Ca3Ir2B (C2/c)

The starting structure is a guess, made by putting other elements into another crystal's structure, and relaxing or resizing it with learned potentials.

Our DFT code relaxed the cell in r2SCAN, with our DFT code's soft PAW datasets, plane waves to 500 eV, Gaussian smearing of 0.1 eV. That geometry also served for the hybrid HSE06 (our DFT code). A copy was also relaxed with PBEsol (our DFT code) and the machine-learned potential MACE-MPA-0.

Computing times, on virtual CPUs of a shared AMD EPYC server
Method | k-points | One run
r2SCAN (our DFT code) | 5×5×5 | 75 s on 1 CPU
r2SCAN (VASP) | 5×5×5 | not given
PBEsol (our DFT code) | 5×5×5 | 47 s on 1 CPU
OFR2 (VASP) | 5×5×5 | not given
MVS (VASP) | 5×5×5 | not given
r2SCAN+D3(BJ)-ATM (our DFT code) | 5×5×5 | 54 s on 1 CPU
HSE06 (our DFT code) | 5×5×5 | 52 s on 6 CPUs
MACE-MPA-0 | n/a | under 1 s on 1 CPU
One run is the wall time to compute the 12-atom cell from scratch, at fixed geometry with those k-points, plus any analysis of its bands, orbitals and charges, which differs between methods.

HSE06 tends to make a metal's bands too wide and its moments too large, so a GGA is often nearer to measurement. The density of states is a broadened average over interpolated bands, and can be 20% or more from the value at the Fermi level itself.

Monoclinic, C2/c (No. 15), with a = 9.291 Å, b = 8.399 Å, c = 6.920 Å, β = 103.3°
B 4e (0, 0.211, 1/4)
Ca 4e (0, 0.120, 3/4), 8f (0.322, 0.066, 0.516)
Ir 8f (0.174, 0.226, 0.137)

Formation energy (eV/atom): r2SCAN gives −0.512, PBEsol gives −0.381, MACE-MPA-0 gives −0.436
Volume per atom (Å³): r2SCAN gives 21.89, PBEsol gives 21.39, MACE-MPA-0 gives 22.06
Density of states within 0.4 eV of E_F (states/eV per atom): r2SCAN gives 0.44, HSE06 gives 0.36, PBEsol gives 0.45
Highest phonon at Γ (cm⁻¹): PBEsol gives 835, MACE-MPA-0 gives 768

It has no band gap in r2SCAN. It has none in HSE06 either.

At 0 K, PBEsol finds it unstable against strain.